Relaxed structures: Pm-3m SrZrO3(110) on P2/c ScNbO4(110)

3 cells of SrZrO3(110) on 2 of ScNbO4(110), with [1-11] along [1-10]; the film is strained by +3.9% and +0.2% in the plane and −1.4% along its normal. The learned potential PET-MAD placed the film on the substrate, for up to three pairs of terminations. DFT then relaxed up to 6 Å on each side of the interface, with the rest of the substrate held and the rest of the film rigid, and the same atoms of each slab alone.

The interface (20 Nb, 143 O, 20 Sc, 21 Sr and 21 Zr atoms), relaxed in r2SCAN+rVV10:
225
Lattice="-0.0962 7.4417 0 -10.1778 0 0 0 0 51.2" pbc="T T F"
O -6.346 0.839 6.503
O -1.257 0.839 6.503
O -5.863 4.289 6.559
O -0.774 4.289 6.559
Sc -6.095 6.288 7.139
Sc -1.007 6.288 7.139
Nb -6.355 2.581 7.235
Nb -1.267 2.581 7.235
O -8.081 2.981 7.628
O -2.992 2.981 7.628
O -9.42 6.882 7.736
O -4.331 6.882 7.736
O -5.469 2.303 8.875
O -0.38 2.303 8.875
O -7.075 5.982 8.87
O -1.986 5.982 8.87
Sc -8.775 3.164 9.502
Sc -3.687 3.164 9.502
Nb -8.751 6.907 9.451
Nb -3.662 6.907 9.451
O -7.917 1.176 9.701
O -2.828 1.176 9.701
O -9.678 4.988 9.736
O -4.59 4.988 9.736
O -5.284 7.287 10.526
O -0.195 7.287 10.526
O -7.025 3.673 10.575
O -1.936 3.673 10.575
Sc -6.198 1.618 10.795
Sc -1.109 1.618 10.795
Nb -6.206 5.343 10.803
Nb -1.117 5.343 10.803
O -7.813 6.351 11.31
O -2.724 6.351 11.31
O -9.569 2.643 11.43
O -4.48 2.643 11.43
O -5.443 5.283 12.516
O -0.355 5.283 12.516
O -7.155 1.581 12.61
O -2.066 1.581 12.61
Nb -8.761 2.604 13.125
Nb -3.672 2.604 13.125
Sc -8.809 6.321 13.128
Sc -3.72 6.321 13.128
O -7.988 4.303 13.348
O -2.899 4.303 13.348
O -9.7 0.673 13.381
O -4.611 0.673 13.381
O -5.278 2.946 14.218
O -0.19 2.946 14.218
O -7.086 6.758 14.252
O -1.998 6.758 14.252
Nb -6.217 1.015 14.475
Nb -1.128 1.015 14.475
Sc -6.265 4.74 14.471
Sc -1.176 4.74 14.471
O -7.823 2.038 14.989
O -2.734 2.038 14.989
O -9.631 5.778 15.084
O -4.542 5.778 15.084
O -5.443 0.959 16.187
O -0.354 0.959 16.187
O -7.251 4.699 16.282
O -2.163 4.699 16.282
Sc -8.809 1.997 16.8
Sc -3.72 1.997 16.8
Nb -8.857 5.722 16.796
Nb -3.769 5.722 16.796
O -8.084 7.421 17.019
O -2.995 7.421 17.019
O -9.796 3.791 17.053
O -4.707 3.791 17.053
O -7.086 2.433 17.924
O -1.998 2.433 17.924
O -5.375 6.064 17.89
O -0.286 6.064 17.89
Sc -6.265 0.416 18.143
Sc -1.176 0.416 18.143
Nb -6.313 4.132 18.146
Nb -1.224 4.132 18.146
O -7.919 5.156 18.661
O -2.83 5.156 18.661
O -9.631 1.454 18.755
O -4.542 1.454 18.755
O -5.527 4.063 19.848
O -7.154 0.337 19.938
O -2.151 0.404 19.94
O -0.565 4.064 19.911
Nb -8.804 1.309 20.442
Nb -3.678 1.454 20.405
Sc -3.814 5.137 20.426
O -3.002 3.201 20.643
Sc -9.005 4.938 20.558
O -4.729 6.979 20.623
O -8.042 3.002 20.669
O -9.873 6.817 20.757
O -0.171 1.698 21.539
O -7.291 5.475 21.624
Nb -6.322 7.063 21.731
O -5.143 1.738 21.794
Sc -6.336 3.498 21.825
O -2.407 5.783 21.875
Nb -1.212 7.324 21.926
Sc -1.422 3.316 22.029
O -7.74 0.661 22.292
O -2.525 1.29 22.32
O -4.789 4.736 22.325
O -9.812 4.192 22.529
O -5.447 7.021 23.412
O -0.428 6.973 23.472
O -7.171 3.397 23.585
Sc -4.138 1.242 23.672
O -2.596 3.888 23.723
Nb -3.67 5.396 23.728
Sc -8.635 7.366 24.033
Nb -8.947 3.542 24.175
O -9.37 1.73 24.256
O -3.046 7.181 24.509
O -8.749 5.467 24.956
O -4.739 2.239 25.187
O -0.463 3.57 25.381
O -4.319 5.204 25.439
O -7.429 0.429 25.566
O -8.017 3.254 26.22
Sr -6.571 5.674 26.406
Zr -6.382 1.927 26.469
Sr -3.029 3.425 26.554
Sr -9.829 1.408 26.697
Zr -9.938 4.939 26.653
Zr -3.188 7.075 26.655
O -1.138 6.331 26.801
O -4.931 0.328 27.095
O -2.224 1.26 27.597
O -5.528 3.455 27.814
O -8.564 5.722 27.939
O -0.345 3.55 28.119
O -3.438 5.642 28.052
O -7.363 1.264 28.197
O -9.942 0.735 29.338
Zr -1.371 2.169 29.414
Sr -8.07 3.489 29.364
Zr -4.747 4.627 29.371
Zr -8.173 7.154 29.373
Sr -4.873 0.953 29.515
O -6.341 5.966 29.481
O -3.07 3.295 29.567
Sr -1.398 5.832 29.569
O -7.242 0.893 30.836
O -2.153 0.893 30.836
O -5.578 3.374 30.836
O -0.489 3.374 30.836
O -9.002 5.854 30.836
O -3.913 5.854 30.836
Sr -9.786 0.893 32.28
O -4.697 0.893 32.28
Zr -6.41 2.133 32.28
O -8.122 3.374 32.28
Sr -3.033 3.374 32.28
Zr -9.834 4.614 32.28
Sr -6.458 5.854 32.28
O -1.369 5.854 32.28
Zr -3.081 7.094 32.28
O -7.242 0.893 33.723
O -2.153 0.893 33.723
O -5.578 3.374 33.723
O -0.489 3.374 33.723
O -9.002 5.854 33.723
O -3.913 5.854 33.723
O -9.786 0.893 35.167
Sr -4.697 0.893 35.167
Zr -1.321 2.133 35.167
Sr -8.122 3.374 35.167
O -3.033 3.374 35.167
Zr -4.745 4.614 35.167
O -6.458 5.854 35.167
Sr -1.369 5.854 35.167
Zr -8.17 7.094 35.167
O -7.242 0.893 36.611
O -2.153 0.893 36.611
O -5.578 3.374 36.611
O -0.489 3.374 36.611
O -9.002 5.854 36.611
O -3.913 5.854 36.611
Sr -9.786 0.893 38.054
O -4.697 0.893 38.054
Zr -6.41 2.133 38.054
O -8.122 3.374 38.054
Sr -3.033 3.374 38.054
Zr -9.834 4.614 38.054
Sr -6.458 5.854 38.054
O -1.369 5.854 38.054
Zr -3.081 7.094 38.054
O -7.242 0.893 39.498
O -2.153 0.893 39.498
O -5.578 3.374 39.498
O -0.489 3.374 39.498
O -9.002 5.854 39.498
O -3.913 5.854 39.498
Sr -4.769 0.708 40.82
Sr -8.194 3.189 40.82
Sr -1.441 5.669 40.82
O -9.729 0.982 40.956
Zr -1.336 2.106 40.984
O -2.976 3.462 40.956
Zr -4.761 4.587 40.984
O -6.401 5.943 40.956
Zr -8.185 7.067 40.984
O -7.008 1.217 42.03
O -0.255 3.697 42.03
O -3.68 6.178 42.03
O -1.964 1.206 42.684
O -5.389 3.687 42.684
O -8.813 6.168 42.684
Sr -9.848 0.805 43.829
Zr -6.511 1.954 43.766
Sr -3.095 3.285 43.829
Zr -9.935 4.434 43.766
Sr -6.52 5.766 43.829
Zr -3.182 6.915 43.766
O -4.57 1.082 43.861
O -7.994 3.563 43.861
O -1.241 6.043 43.861
O -7.486 0.599 44.706
O -0.733 3.08 44.706
O -4.157 5.56 44.706

The strained slab of Pm-3m SrZrO3(110) alone (63 O, 21 Sr and 21 Zr atoms), relaxed in r2SCAN+rVV10:
105
Lattice="-0.0962 7.4417 0 -10.1778 0 0 0 0 33.6" pbc="T T F"
O -7.467 0.598 7.263
O -0.714 3.079 7.263
O -4.139 5.559 7.263
Sr -9.837 0.795 8.138
O -4.555 1.075 8.115
Sr -3.084 3.275 8.138
O -7.98 3.556 8.114
Sr -6.509 5.756 8.138
O -1.227 6.037 8.114
Zr -6.495 1.951 8.205
Zr -9.919 4.431 8.205
Zr -3.166 6.912 8.205
O -1.955 1.189 9.287
O -5.38 3.67 9.287
O -8.805 6.15 9.287
O -6.998 1.2 9.934
O -0.245 3.681 9.934
O -3.67 6.161 9.934
O -9.719 0.968 11.004
Zr -1.325 2.097 10.986
O -2.966 3.448 11.004
Zr -4.75 4.578 10.986
O -6.39 5.929 11.004
Zr -8.174 7.058 10.986
Sr -4.755 0.702 11.142
Sr -8.18 3.183 11.142
Sr -1.427 5.663 11.142
O -7.228 0.884 12.468
O -2.139 0.884 12.468
O -5.564 3.365 12.468
O -0.475 3.365 12.468
O -8.988 5.845 12.468
O -3.899 5.845 12.468
Sr -9.772 0.884 13.912
O -4.683 0.884 13.912
Zr -6.396 2.124 13.912
O -8.108 3.365 13.912
Sr -3.019 3.365 13.912
Zr -9.82 4.605 13.912
Sr -6.444 5.845 13.912
O -1.355 5.845 13.912
Zr -3.067 7.085 13.912
O -7.228 0.884 15.355
O -2.139 0.884 15.355
O -5.564 3.365 15.355
O -0.475 3.365 15.355
O -8.988 5.845 15.355
O -3.899 5.845 15.355
O -9.772 0.884 16.799
Sr -4.683 0.884 16.799
Zr -1.307 2.124 16.799
Sr -8.108 3.365 16.799
O -3.019 3.365 16.799
Zr -4.731 4.605 16.799
O -6.444 5.845 16.799
Sr -1.355 5.845 16.799
Zr -8.156 7.085 16.799
O -7.228 0.884 18.243
O -2.139 0.884 18.243
O -5.564 3.365 18.243
O -0.475 3.365 18.243
O -8.988 5.845 18.243
O -3.899 5.845 18.243
Sr -9.772 0.884 19.686
O -4.683 0.884 19.686
Zr -6.396 2.124 19.686
O -8.108 3.365 19.686
Sr -3.019 3.365 19.686
Zr -9.82 4.605 19.686
Sr -6.444 5.845 19.686
O -1.355 5.845 19.686
Zr -3.067 7.085 19.686
O -7.228 0.884 21.13
O -2.139 0.884 21.13
O -5.564 3.365 21.13
O -0.475 3.365 21.13
O -8.988 5.845 21.13
O -3.899 5.845 21.13
Sr -4.755 0.699 22.452
Sr -8.18 3.18 22.452
Sr -1.427 5.66 22.452
O -9.715 0.973 22.588
Zr -1.322 2.097 22.616
O -2.962 3.453 22.588
Zr -4.747 4.578 22.616
O -6.387 5.934 22.588
Zr -8.171 7.058 22.616
O -6.994 1.208 23.662
O -0.241 3.688 23.662
O -3.666 6.169 23.662
O -1.95 1.197 24.316
O -5.375 3.678 24.316
O -8.799 6.159 24.316
Zr -6.497 1.945 25.398
Zr -9.921 4.426 25.398
Zr -3.168 6.906 25.398
Sr -9.835 0.796 25.461
O -4.556 1.073 25.493
Sr -3.081 3.277 25.461
O -7.98 3.554 25.493
Sr -6.506 5.757 25.461
O -1.227 6.034 25.493
O -7.472 0.59 26.338
O -0.719 3.071 26.338
O -4.143 5.551 26.338
